Relaxed point defects in GaS2 (P-1)

Each is one defect in a periodic cell, named by the atoms that it adds and removes. Nearby atoms may have rearranged, and its site needn't be the most stable one. Unless it was free, the lattice is the bulk crystal's, which may come from another functional.

Zn in place of one Ga atom (Ga15S32Zn, charge -1), relaxed in r2SCAN+rVV10:
48
Lattice="-3.5401 6.4159 -7.274 -8.2146 -1.9017 7.2335 -2.306 8.3036 7.2715" pbc="T T T"
S -5.21 6.853 -4.536
S -2.769 4.345 -2.716
Ga -5.214 7.826 -2.439
S -8.785 6.372 -0.666
S -5.108 6.525 -0.647
S -5.839 11.492 -0.625
S -7.371 2.953 0.58
S -3.702 3.06 0.624
S -8.061 7.872 0.614
S -4.399 8.04 0.622
S -5.152 13.042 0.624
Zn -11.612 6.491 2.334
Ga -7.223 1.672 2.368
Ga -3.512 1.742 2.392
Ga -7.978 6.546 2.38
Ga -4.272 6.737 2.389
Ga -8.677 11.578 2.387
Ga -4.995 11.745 2.398
S -5.355 0.318 2.703
S -9.692 5.084 2.722
S -6.029 5.257 2.714
S -2.367 5.41 2.717
S -10.439 10.075 2.674
S -6.771 10.253 2.693
S -7.299 2.597 4.514
S -3.614 2.732 4.529
S -8.012 7.544 4.512
S -4.335 7.693 4.533
S -11.69 7.414 4.576
S -8.752 12.474 4.551
Ga -9.073 1.108 4.831
Ga -5.396 1.274 4.849
Ga -9.836 6.073 4.811
Ga -6.129 6.222 4.846
Ga -10.523 10.982 4.832
Ga -2.447 6.356 4.862
Ga -6.84 11.159 4.858
S -8.906 -0.175 6.589
S -9.616 4.769 6.59
S -5.964 4.93 6.626
S -10.391 9.704 6.62
S -6.707 9.845 6.623
S -8.223 1.382 7.817
S -8.953 6.297 7.868
S -5.274 6.466 7.89
Ga -8.804 4.981 9.627
S -11.32 8.505 9.926
S -8.871 5.915 11.784

Zn in place of one Ga atom (Ga15S32Zn, charge +1), loosely relaxed in r2SCAN+rVV10:
48
Lattice="-3.5401 6.4159 -7.274 -8.2146 -1.9017 7.2335 -2.306 8.3036 7.2715" pbc="T T T"
S -5.244 6.741 -4.508
S -2.72 4.439 -2.718
Ga -5.216 7.778 -2.408
S -9.043 6.299 -0.676
S -5.295 6.53 -0.581
S -5.653 11.452 -0.633
S -7.087 3.009 0.574
S -8.618 7.859 0.63
S -4.583 8.083 0.642
S -3.649 3.02 0.679
Ga -7.201 1.718 2.376
Zn -11.697 6.401 2.369
Ga -8.033 6.542 2.354
Ga -4.271 6.771 2.378
Ga -8.644 11.614 2.401
Ga -4.979 11.823 2.372
Ga -3.542 1.605 2.48
S -5.398 0.264 2.69
S -9.762 5.073 2.678
S -6.071 5.297 2.654
S -2.368 5.434 2.687
S -10.407 10.107 2.696
S -6.715 10.296 2.702
S -7.246 2.655 4.53
S -3.633 2.68 4.542
S -11.73 7.39 4.544
S -8.034 7.522 4.479
S -4.315 7.645 4.546
S -8.686 12.479 4.605
Ga -9.039 1.234 4.745
Ga -5.406 1.234 4.836
Ga -9.861 6.054 4.8
Ga -6.152 6.191 4.834
Ga -6.761 11.222 4.828
Ga -2.435 6.293 4.863
Ga -10.472 10.974 4.858
S -8.861 -0.148 6.53
S -9.694 4.786 6.615
S -5.935 4.919 6.628
S -9.914 9.713 6.608
S -6.124 9.868 6.562
S -13.19 11.157 7.784
S -8.944 1.313 7.888
S -8.98 6.315 7.868
S -5.197 6.458 7.863
Ga -8.778 5.012 9.634
S -11.296 8.567 9.904
S -8.835 5.868 11.829

Zn in place of one Ga atom (Ga15S32Zn, atomic moments summing to 0.7 μB), relaxed in r2SCAN+rVV10:
48
Lattice="-3.5401 6.4159 -7.274 -8.2146 -1.9017 7.2335 -2.306 8.3036 7.2715" pbc="T T T"
S -5.24 6.815 -4.523
S -2.738 4.38 -2.703
Ga -5.221 7.816 -2.424
S -8.852 6.306 -0.71
S -5.212 6.536 -0.616
S -5.803 11.477 -0.621
S -7.264 2.954 0.55
S -8.391 7.84 0.62
S -4.529 8.076 0.639
S -3.631 3.112 0.664
Ga -7.206 1.697 2.36
Ga -3.513 1.749 2.43
Zn -11.621 6.394 2.367
Ga -8 6.511 2.372
Ga -4.272 6.76 2.381
Ga -8.664 11.607 2.401
Ga -4.989 11.779 2.393
S -5.347 0.323 2.673
S -9.714 5.041 2.727
S -6.042 5.268 2.686
S -2.371 5.429 2.697
S -10.436 10.099 2.663
S -6.753 10.277 2.707
S -7.264 2.618 4.522
S -8.025 7.535 4.482
S -4.327 7.673 4.535
S -3.62 2.733 4.554
S -11.702 7.401 4.556
S -8.732 12.459 4.592
Ga -9.052 1.162 4.777
Ga -5.382 1.256 4.819
Ga -9.843 6.065 4.819
Ga -6.138 6.214 4.84
Ga -10.513 10.954 4.835
Ga -2.441 6.325 4.859
Ga -6.81 11.184 4.861
S -8.78 -0.185 6.541
S -9.675 4.786 6.621
S -5.978 4.94 6.638
S -10.268 9.679 6.614
S -6.39 9.878 6.619
S -13.311 11.144 7.829
S -8.447 1.326 7.85
S -8.992 6.327 7.875
S -5.264 6.476 7.887
Ga -8.799 5.013 9.629
S -11.307 8.53 9.914
S -8.857 5.894 11.802
